Relaxed surfaces of TaLi3Ni3O7 (R3)

Miller indices refer to the conventional cell with roughly a = 7.9 Å, c = 7.3 Å. A slab's termination, or an adsorbate's site, needn't be the most stable one. Unless it was free, the lattice is the bulk crystal's, which may come from another functional.

A (3-2-12) slab (24 Li, 24 Ni, 56 O and 8 Ta atoms), relaxed in RPBE with the first 56 atoms held:
112
Lattice="6.7442 0 0 -2.6327 18.8347 0 0 0 21.5279" pbc="T T F"
O 2.71 1.426 9.638
O -0.033 6.706 9.58
O 1.393 10.843 9.638
O -1.349 16.123 9.58
Ni 4.664 0.629 9.673
Ni 0.632 1.99 9.651
O 5.265 2.689 9.674
O 1.414 3.941 9.692
O 3.988 5.269 9.665
Ni 4.677 7.382 9.669
Li 0.836 8.798 9.708
Ni 3.348 10.047 9.673
Ni -0.685 11.408 9.651
O 3.949 12.106 9.674
O 0.098 13.359 9.692
O 2.672 14.686 9.665
Ni 3.361 16.799 9.669
Li -0.481 18.215 9.708
O 6.669 0.006 9.79
Ta 3.434 3.388 9.75
Li -0.572 4.677 9.818
Li 2.076 6.157 9.803
O 2.783 8.101 9.756
O 5.353 9.423 9.79
Ta 2.118 12.806 9.75
Li -1.888 14.095 9.818
Li 0.76 15.574 9.803
O 1.467 17.518 9.756
O 3.339 3.348 11.71
O 2.023 12.766 11.71
O 4.786 0.584 11.822
O 0.616 1.911 11.795
Ni 1.305 4.024 11.799
Li 4.208 5.44 11.838
Ni -0.024 6.689 11.803
O 4.765 7.486 11.768
Ni 2.687 8.05 11.781
O 0.577 8.748 11.804
O 3.47 10.001 11.822
O -0.701 11.328 11.795
Ni -0.011 13.442 11.799
Li 2.891 14.857 11.838
Ni -1.34 16.106 11.803
O 3.449 16.903 11.768
Ni 1.371 17.468 11.781
O -0.739 18.166 11.804
Ta 0.062 0.031 11.88
Li 2.801 1.32 11.948
Li 5.448 2.799 11.933
O -0.589 4.743 11.886
O 1.981 6.066 11.92
Ta -1.254 9.448 11.88
Li 1.484 10.737 11.948
Li 4.132 12.216 11.933
O -1.905 14.161 11.886
O 0.664 15.483 11.92
O -0.68 4.862 7.348
O -1.996 14.279 7.348
O 1.805 5.969 7.445
O 0.574 8.566 7.422
O 0.488 15.387 7.445
O -0.742 17.983 7.422
Li 5.419 2.499 7.537
O 4.784 7.222 7.498
Li 4.102 11.917 7.537
O 3.467 16.639 7.498
Li 6.61 0.186 7.612
O 4.584 0.686 7.612
Ni 2.677 1.275 7.57
O 0.765 2.039 7.622
Ni 1.222 3.979 7.586
Ni 4.047 5.336 7.566
Li 2.86 8.208 7.583
Li 5.294 9.603 7.612
O 3.267 10.104 7.612
Ni 1.361 10.692 7.57
O -0.552 11.456 7.622
Ni -0.095 13.397 7.586
Ni 2.731 14.753 7.566
Li 1.544 17.625 7.583
O 3.281 3.426 7.703
Ta 0.025 6.763 7.69
O 1.964 12.843 7.703
Ta -1.291 16.18 7.69
Ta 2.013 6.083 13.833
O 5.379 9.403 13.821
Ta 0.696 15.5 13.833
O 4.063 18.82 13.821
Ni 4.729 0.834 13.915
Ni 3.38 3.289 13.871
Ni 6.043 4.57 13.914
Ni 3.413 10.251 13.915
Ni 2.064 12.707 13.871
Ni 4.727 13.987 13.914
O 2.852 1.407 14.008
Li 0.795 2.087 13.986
O 5.32 2.766 13.981
O 1.364 4.103 13.993
Li 4.885 7.369 14.041
Li 0.83 9.036 14.046
O 1.536 10.824 14.008
Li -0.522 11.505 13.986
O 4.004 12.183 13.981
O 0.048 13.52 13.992
Li 3.568 16.787 14.041
Li -0.486 18.453 14.046
O 3.814 5.369 14.068
O 0.066 6.508 14.067
O 2.57 7.891 14.09
O 2.498 14.786 14.068
O -1.25 15.925 14.067
O 1.254 17.309 14.09

A (3-2-12) slab (24 Li, 24 Ni, 56 O and 8 Ta atoms), relaxed in RPBE with the first 56 atoms held:
112
Lattice="6.7442 0 0 -2.6327 18.8347 0 0 0 21.5279" pbc="T T F"
O -0.68 4.862 6.098
O -1.996 14.279 6.098
O 1.805 5.969 6.195
O 4.784 7.222 6.248
O 0.574 8.566 6.172
O 0.488 15.387 6.195
O 3.467 16.639 6.248
O -0.742 17.983 6.172
Ni 2.677 1.275 6.32
Li 5.419 2.499 6.287
Ni 1.222 3.979 6.336
Ni 4.047 5.336 6.316
Li 2.86 8.208 6.333
Ni 1.361 10.692 6.32
Li 4.102 11.917 6.287
Ni -0.095 13.397 6.336
Ni 2.731 14.753 6.316
Li 1.544 17.625 6.333
Li 6.61 0.186 6.362
O 4.584 0.686 6.362
O 0.765 2.039 6.372
Ta 0.025 6.763 6.44
Li 5.294 9.603 6.362
O 3.267 10.104 6.362
O -0.552 11.456 6.372
Ta -1.291 16.18 6.44
O 3.281 3.426 6.453
O 1.964 12.843 6.453
O -0.033 6.706 8.33
O -1.349 16.123 8.33
Ni 4.664 0.629 8.423
O 2.71 1.426 8.388
Ni 0.632 1.99 8.401
O 5.265 2.689 8.424
O 1.414 3.941 8.442
O 3.988 5.269 8.415
Ni 4.677 7.382 8.419
Ni 3.348 10.047 8.423
O 1.393 10.843 8.388
Ni -0.685 11.408 8.401
O 3.949 12.106 8.424
O 0.098 13.359 8.442
O 2.672 14.686 8.415
Ni 3.361 16.799 8.419
O 6.669 0.006 8.54
Ta 3.434 3.388 8.5
O 2.783 8.101 8.506
Li 0.836 8.798 8.458
O 5.353 9.423 8.54
Ta 2.118 12.806 8.5
O 1.467 17.518 8.506
Li -0.481 18.215 8.458
Li -0.572 4.677 8.568
Li 2.076 6.157 8.553
Li -1.888 14.095 8.568
Li 0.76 15.574 8.553
O 3.307 3.398 10.487
Ni 2.695 8.108 10.533
O 1.991 12.816 10.487
Ni 1.379 17.525 10.533
O 4.796 0.582 10.61
O 0.633 1.927 10.569
Ni 1.274 3.958 10.561
O -0.582 4.76 10.636
Li 4.253 5.398 10.581
O 2 6.073 10.577
Ni -0.074 6.703 10.626
O 4.749 7.482 10.561
O 0.578 8.716 10.588
O 3.48 10 10.61
O -0.683 11.344 10.569
Ni -0.042 13.376 10.561
O -1.899 14.177 10.636
Li 2.937 14.816 10.581
O 0.684 15.491 10.577
Ni -1.39 16.12 10.626
O 3.433 16.9 10.561
O -0.738 18.133 10.588
Ta 0.066 0.063 10.66
Li 5.432 2.788 10.711
Ta -1.25 9.48 10.66
Li 4.116 12.205 10.711
Li 2.828 1.347 10.755
Li 1.512 10.764 10.755
Ta 2.021 6.087 12.492
Ta 0.705 15.505 12.492
O 6.705 0.01 12.594
Ni 3.381 3.308 12.637
O 5.388 9.427 12.593
Ni 2.064 12.725 12.637
Ni 4.735 0.846 12.701
O 5.321 2.777 12.746
O 1.367 4.115 12.736
Ni 6.053 4.578 12.673
Ni 3.418 10.263 12.701
O 4.005 12.195 12.746
O 0.05 13.532 12.736
Ni 4.736 13.996 12.673
O 2.855 1.415 12.786
Li 0.816 2.092 12.793
O 3.813 5.379 12.791
O 0.072 6.515 12.792
Li 4.838 7.365 12.769
O 2.575 7.89 12.814
Li 0.84 9.021 12.808
O 1.538 10.833 12.786
Li -0.5 11.51 12.793
O 2.497 14.797 12.791
O -1.244 15.932 12.792
Li 3.522 16.782 12.769
O 1.258 17.307 12.814
Li -0.476 18.438 12.808

A (3-2-12) slab with H added as an adsorbate (1 H, 24 Li, 24 Ni, 56 O and 8 Ta atoms, net moment 0.4 μB), relaxed in RPBE with the first 56 atoms held:
113
Lattice="6.7442 0 0 -2.6327 18.8347 0 0 0 21.5279" pbc="T T F"
O 3.814 5.369 6.21
O 0.066 6.508 6.211
Li 4.885 7.369 6.237
O 2.57 7.891 6.188
Li 0.83 9.036 6.232
O 2.498 14.786 6.21
O -1.25 15.925 6.211
Li 3.568 16.787 6.237
O 1.254 17.309 6.188
Li -0.486 18.453 6.232
O 2.852 1.407 6.27
Li 0.795 2.087 6.292
O 5.32 2.766 6.297
O 1.364 4.103 6.285
O 1.536 10.824 6.27
Li -0.522 11.505 6.292
O 4.004 12.183 6.297
O 0.048 13.52 6.285
Ni 4.729 0.834 6.363
Ni 3.38 3.289 6.407
Ni 6.043 4.57 6.364
Ta 2.013 6.083 6.444
Ni 3.413 10.251 6.363
Ni 2.064 12.707 6.407
Ni 4.727 13.987 6.364
Ta 0.696 15.5 6.444
O 5.379 9.403 6.457
O 4.063 18.82 6.457
Li 2.801 1.32 8.33
Li 5.448 2.799 8.345
Li 1.484 10.737 8.33
Li 4.132 12.216 8.345
Ta 0.062 0.031 8.398
O -0.589 4.743 8.392
Li 4.208 5.44 8.44
O 1.981 6.066 8.358
Ta -1.254 9.448 8.398
O -1.905 14.161 8.392
Li 2.891 14.857 8.44
O 0.664 15.483 8.358
O 4.786 0.584 8.456
O 0.616 1.911 8.483
Ni 1.305 4.024 8.479
Ni -0.024 6.689 8.475
O 4.765 7.486 8.51
Ni 2.687 8.05 8.497
O 0.577 8.748 8.474
O 3.47 10.001 8.456
O -0.701 11.328 8.483
Ni -0.011 13.442 8.479
Ni -1.34 16.106 8.475
O 3.449 16.903 8.51
Ni 1.371 17.468 8.497
O -0.739 18.166 8.474
O 3.339 3.348 8.568
O 2.023 12.766 8.568
Li -0.595 4.624 10.447
Li -1.895 14.039 10.431
O 6.64 0.001 10.523
Ni 4.653 0.648 10.523
O 2.769 8.076 10.509
O 5.354 9.403 10.512
O 1.456 17.543 10.535
O 2.727 1.412 10.647
O 5.267 2.669 10.636
Ta 3.425 3.367 10.582
O 1.403 3.934 10.554
O 3.998 5.262 10.578
Li 2.143 6.161 10.628
O 0.012 6.688 10.63
Ni 4.659 7.392 10.639
Li 0.83 8.852 10.601
O 1.38 10.862 10.631
Ni -0.683 11.401 10.647
O 3.975 12.148 10.605
Ta 2.149 12.8 10.567
O 0.094 13.387 10.559
O 2.68 14.712 10.561
Li 0.814 15.549 10.618
O -1.309 16.126 10.639
Ni 3.339 16.806 10.643
Li -0.472 18.276 10.612
Ni 0.635 1.975 10.657
Ni 3.34 10.033 10.681
Ta 0.023 6.752 12.521
Ta -1.294 16.173 12.531
Li 0.004 0.109 12.644
O 3.29 3.422 12.607
O 1.97 12.86 12.591
O 0.715 2.045 12.684
Ni 1.227 3.996 12.698
Ni 4.034 5.358 12.731
Li 2.826 8.208 12.715
Li 5.318 9.565 12.67
O 3.259 10.107 12.713
Ni 1.357 10.703 12.719
O -0.549 11.464 12.673
Ni -0.08 13.418 12.671
Ni 2.748 14.77 12.737
Li 1.482 17.478 12.687
Ni 2.554 1.287 12.847
Li 5.497 2.716 12.773
O 1.821 5.985 12.799
O 4.797 7.232 12.769
O 0.575 8.552 12.815
Li 4.142 11.892 12.781
O 0.527 15.464 12.783
O 3.471 16.681 12.765
O -0.671 4.851 12.91
O -0.767 17.998 12.851
O -1.959 14.317 12.96
O 4.529 0.673 13.176
H 4.63 0.625 14.141

A (3-2-12) slab with H added as an adsorbate (1 H, 24 Li, 24 Ni, 56 O and 8 Ta atoms, net moment 0.6 μB), relaxed in RPBE with the first 56 atoms held:
113
Lattice="6.7442 0 0 -2.6327 18.8347 0 0 0 21.5279" pbc="T T F"
O -0.68 4.862 6.098
O -1.996 14.279 6.098
O 1.805 5.969 6.195
O 4.784 7.222 6.248
O 0.574 8.566 6.172
O 0.488 15.387 6.195
O 3.467 16.639 6.248
O -0.742 17.983 6.172
Ni 2.677 1.275 6.32
Li 5.419 2.499 6.287
Ni 1.222 3.979 6.336
Ni 4.047 5.336 6.316
Li 2.86 8.208 6.333
Ni 1.361 10.692 6.32
Li 4.102 11.917 6.287
Ni -0.095 13.397 6.336
Ni 2.731 14.753 6.316
Li 1.544 17.625 6.333
Li 6.61 0.186 6.362
O 4.584 0.686 6.362
O 0.765 2.039 6.372
Ta 0.025 6.763 6.44
Li 5.294 9.603 6.362
O 3.267 10.104 6.362
O -0.552 11.456 6.372
Ta -1.291 16.18 6.44
O 3.281 3.426 6.453
O 1.964 12.843 6.453
O -0.033 6.706 8.33
O -1.349 16.123 8.33
Ni 4.664 0.629 8.423
O 2.71 1.426 8.388
Ni 0.632 1.99 8.401
O 5.265 2.689 8.424
O 1.414 3.941 8.442
O 3.988 5.269 8.415
Ni 4.677 7.382 8.419
Ni 3.348 10.047 8.423
O 1.393 10.843 8.388
Ni -0.685 11.408 8.401
O 3.949 12.106 8.424
O 0.098 13.359 8.442
O 2.672 14.686 8.415
Ni 3.361 16.799 8.419
O 6.669 0.006 8.54
Ta 3.434 3.388 8.5
O 2.783 8.101 8.506
Li 0.836 8.798 8.458
O 5.353 9.423 8.54
Ta 2.118 12.806 8.5
O 1.467 17.518 8.506
Li -0.481 18.215 8.458
Li -0.572 4.677 8.568
Li 2.076 6.157 8.553
Li -1.888 14.095 8.568
Li 0.76 15.574 8.553
O 3.314 3.406 10.489
Ni 2.695 8.099 10.542
Li 1.483 10.726 10.488
O 1.966 12.737 10.47
Ni 1.377 17.519 10.536
O 4.797 0.582 10.611
O 0.636 1.924 10.568
Ni 1.279 3.964 10.562
Li 4.261 5.397 10.58
O 2.017 6.069 10.585
Ni -0.062 6.714 10.634
O 4.744 7.488 10.559
O 0.572 8.757 10.615
Ta -1.288 9.471 10.649
O 3.444 10.017 10.627
O -0.699 11.336 10.606
Ni -0.042 13.365 10.585
Li 2.932 14.829 10.606
O 0.692 15.466 10.591
Ni -1.394 16.107 10.65
O 3.427 16.902 10.567
O -0.737 18.125 10.599
Ta 0.07 0.054 10.659
Li 5.448 2.797 10.718
O -0.572 4.78 10.66
Li 4.047 12.213 10.745
O -1.907 14.16 10.675
Li 2.837 1.35 10.755
Ta 2.032 6.089 12.504
Ta 0.696 15.495 12.508
O 6.705 0.017 12.596
Ni 3.401 3.324 12.637
O 5.389 9.406 12.602
Ni 4.752 0.866 12.698
O 5.336 2.799 12.747
O 1.384 4.127 12.736
Ni 6.076 4.609 12.695
Ni 4.72 14.014 12.716
O 2.871 1.428 12.785
Li 0.831 2.094 12.78
O 3.838 5.402 12.824
Li 4.822 7.324 12.778
O 2.62 7.912 12.778
Li 0.719 8.795 12.771
Ni 3.495 10.197 12.774
Li -0.769 11.588 12.758
Ni 2.095 12.78 12.785
O 0.085 13.5 12.761
O 2.517 14.805 12.812
Li 3.507 16.8 12.786
O 1.268 17.293 12.812
Li -0.457 18.447 12.808
O 0.141 6.568 12.93
O 3.996 12.159 12.856
O -1.217 15.904 12.896
O 1.519 10.732 13.204
H 1.503 10.784 14.174

A (3-2-12) slab with H added as an adsorbate (1 H, 24 Li, 24 Ni, 56 O and 8 Ta atoms, net moment 0.4 μB), relaxed in RPBE with the first 56 atoms held:
113
Lattice="6.7442 0 0 -2.6327 18.8347 0 0 0 21.5279" pbc="T T F"
O 3.814 5.369 6.21
O 0.066 6.508 6.211
Li 4.885 7.369 6.237
O 2.57 7.891 6.188
Li 0.83 9.036 6.232
O 2.498 14.786 6.21
O -1.25 15.925 6.211
Li 3.568 16.787 6.237
O 1.254 17.309 6.188
Li -0.486 18.453 6.232
O 2.852 1.407 6.27
Li 0.795 2.087 6.292
O 5.32 2.766 6.297
O 1.364 4.103 6.285
O 1.536 10.824 6.27
Li -0.522 11.505 6.292
O 4.004 12.183 6.297
O 0.048 13.52 6.285
Ni 4.729 0.834 6.363
Ni 3.38 3.289 6.407
Ni 6.043 4.57 6.364
Ta 2.013 6.083 6.444
Ni 3.413 10.251 6.363
Ni 2.064 12.707 6.407
Ni 4.727 13.987 6.364
Ta 0.696 15.5 6.444
O 5.379 9.403 6.457
O 4.063 18.82 6.457
Li 2.801 1.32 8.33
Li 5.448 2.799 8.345
Li 1.484 10.737 8.33
Li 4.132 12.216 8.345
Ta 0.062 0.031 8.398
O -0.589 4.743 8.392
Li 4.208 5.44 8.44
O 1.981 6.066 8.358
Ta -1.254 9.448 8.398
O -1.905 14.161 8.392
Li 2.891 14.857 8.44
O 0.664 15.483 8.358
O 4.786 0.584 8.456
O 0.616 1.911 8.483
Ni 1.305 4.024 8.479
Ni -0.024 6.689 8.475
O 4.765 7.486 8.51
Ni 2.687 8.05 8.497
O 0.577 8.748 8.474
O 3.47 10.001 8.456
O -0.701 11.328 8.483
Ni -0.011 13.442 8.479
Ni -1.34 16.106 8.475
O 3.449 16.903 8.51
Ni 1.371 17.468 8.497
O -0.739 18.166 8.474
O 3.339 3.348 8.568
O 2.023 12.766 8.568
Li -0.57 4.626 10.446
Li -1.9 13.999 10.368
Ta 3.466 3.393 10.548
O 2.77 8.077 10.504
O 5.351 9.399 10.507
O 2.665 14.704 10.543
O 1.433 17.507 10.536
Li -0.474 18.269 10.466
O 4.081 18.799 10.537
O 2.716 1.432 10.634
O 5.292 2.716 10.621
O 1.418 3.947 10.56
O 4.004 5.284 10.551
Li 2.15 6.164 10.622
O 0.02 6.696 10.622
Ni 4.662 7.395 10.633
Li 0.837 8.855 10.584
O 1.376 10.857 10.627
Ni -0.684 11.381 10.647
O 3.959 12.147 10.613
Ta 2.138 12.812 10.56
O 0.076 13.379 10.566
Ni 3.341 16.777 10.634
Ni 4.683 0.62 10.697
Ni 0.661 1.964 10.665
Ni 3.335 10.033 10.678
Li 0.77 15.58 10.662
O -1.322 16.098 10.786
Ta 0.037 6.768 12.513
O 3.312 3.497 12.599
O 1.928 12.833 12.599
Li 1.714 17.58 12.621
Ni 2.794 1.494 12.74
O 0.834 2.059 12.699
Ni 1.243 4.036 12.675
Ni 4.061 5.394 12.744
Li 2.825 8.191 12.71
Li 5.286 9.535 12.673
O 3.256 10.09 12.711
Ni 1.343 10.646 12.713
O -0.56 11.411 12.673
Ni -0.072 13.333 12.692
Ta -1.419 15.916 12.667
Li 6.648 0.257 12.841
O 4.574 0.698 12.761
Li 5.502 2.623 12.756
O 1.846 6.02 12.789
O 4.816 7.264 12.769
O 0.593 8.569 12.809
Li 4.121 11.872 12.786
Ni 2.589 14.749 12.797
O 3.412 16.605 12.751
O -0.648 4.881 12.918
O 0.47 15.461 12.887
O 4.724 14.142 13.036
O -1.092 17.748 13.56
H -0.416 17.865 14.244

A (3-2-12) slab (24 Li, 24 Ni, 56 O and 8 Ta atoms), relaxed in RPBE with the first 56 atoms held:
112
Lattice="6.7442 0 0 -2.6327 18.8347 0 0 0 21.5279" pbc="T T F"
O 3.814 5.369 6.21
O 0.066 6.508 6.211
Li 4.885 7.369 6.237
O 2.57 7.891 6.188
Li 0.83 9.036 6.232
O 2.498 14.786 6.21
O -1.25 15.925 6.211
Li 3.568 16.787 6.237
O 1.254 17.309 6.188
Li -0.486 18.453 6.232
O 2.852 1.407 6.27
Li 0.795 2.087 6.292
O 5.32 2.766 6.297
O 1.364 4.103 6.285
O 1.536 10.824 6.27
Li -0.522 11.505 6.292
O 4.004 12.183 6.297
O 0.048 13.52 6.285
Ni 4.729 0.834 6.363
Ni 3.38 3.289 6.407
Ni 6.043 4.57 6.364
Ta 2.013 6.083 6.444
Ni 3.413 10.251 6.363
Ni 2.064 12.707 6.407
Ni 4.727 13.987 6.364
Ta 0.696 15.5 6.444
O 5.379 9.403 6.457
O 4.063 18.82 6.457
Li 2.801 1.32 8.33
Li 5.448 2.799 8.345
Li 1.484 10.737 8.33
Li 4.132 12.216 8.345
Ta 0.062 0.031 8.398
O -0.589 4.743 8.392
Li 4.208 5.44 8.44
O 1.981 6.066 8.358
Ta -1.254 9.448 8.398
O -1.905 14.161 8.392
Li 2.891 14.857 8.44
O 0.664 15.483 8.358
O 4.786 0.584 8.456
O 0.616 1.911 8.483
Ni 1.305 4.024 8.479
Ni -0.024 6.689 8.475
O 4.765 7.486 8.51
Ni 2.687 8.05 8.497
O 0.577 8.748 8.474
O 3.47 10.001 8.456
O -0.701 11.328 8.483
Ni -0.011 13.442 8.479
Ni -1.34 16.106 8.475
O 3.449 16.903 8.51
Ni 1.371 17.468 8.497
O -0.739 18.166 8.474
O 3.339 3.348 8.568
O 2.023 12.766 8.568
Li -0.586 4.613 10.462
O 2.769 8.071 10.507
O 5.353 9.398 10.511
Li -1.894 14.029 10.452
O 1.452 17.488 10.506
O 4.036 18.814 10.51
O 2.689 1.425 10.627
Ni 0.623 1.974 10.644
O 5.287 2.709 10.596
Ta 3.454 3.344 10.565
O 1.41 3.949 10.553
O 3.997 5.272 10.6
Li 2.141 6.135 10.618
O 0.019 6.7 10.616
Ni 4.658 7.389 10.635
Li 0.83 8.843 10.596
O 1.374 10.842 10.627
Ni -0.69 11.391 10.645
O 3.972 12.13 10.597
Ta 2.141 12.765 10.563
O 0.092 13.367 10.554
O 2.679 14.689 10.602
Li 0.821 15.553 10.621
O -1.299 16.115 10.618
Ni 3.341 16.808 10.634
Li -0.485 18.263 10.593
Ni 4.657 0.605 10.682
Ni 3.341 10.023 10.68
Ta 0.036 6.756 12.507
Ta -1.282 16.178 12.509
O 3.29 3.422 12.586
O 1.968 12.839 12.588
Li 6.636 0.152 12.676
O 4.571 0.676 12.714
Ni 2.666 1.254 12.722
O 0.763 2.034 12.671
Ni 1.229 3.979 12.667
Ni 4.068 5.335 12.685
Li 2.832 8.196 12.711
Li 5.317 9.558 12.671
O 3.258 10.097 12.712
Ni 1.354 10.687 12.721
O -0.552 11.452 12.672
Ni -0.09 13.402 12.668
Ni 2.755 14.75 12.687
Li 1.54 17.6 12.711
Li 5.453 2.48 12.776
O 1.823 5.978 12.785
O 4.802 7.222 12.762
O 0.58 8.56 12.811
Li 4.145 11.886 12.778
O 0.507 15.406 12.783
O 3.479 16.638 12.759
O -0.75 17.986 12.814
O -0.662 4.862 12.88
O -1.976 14.288 12.898
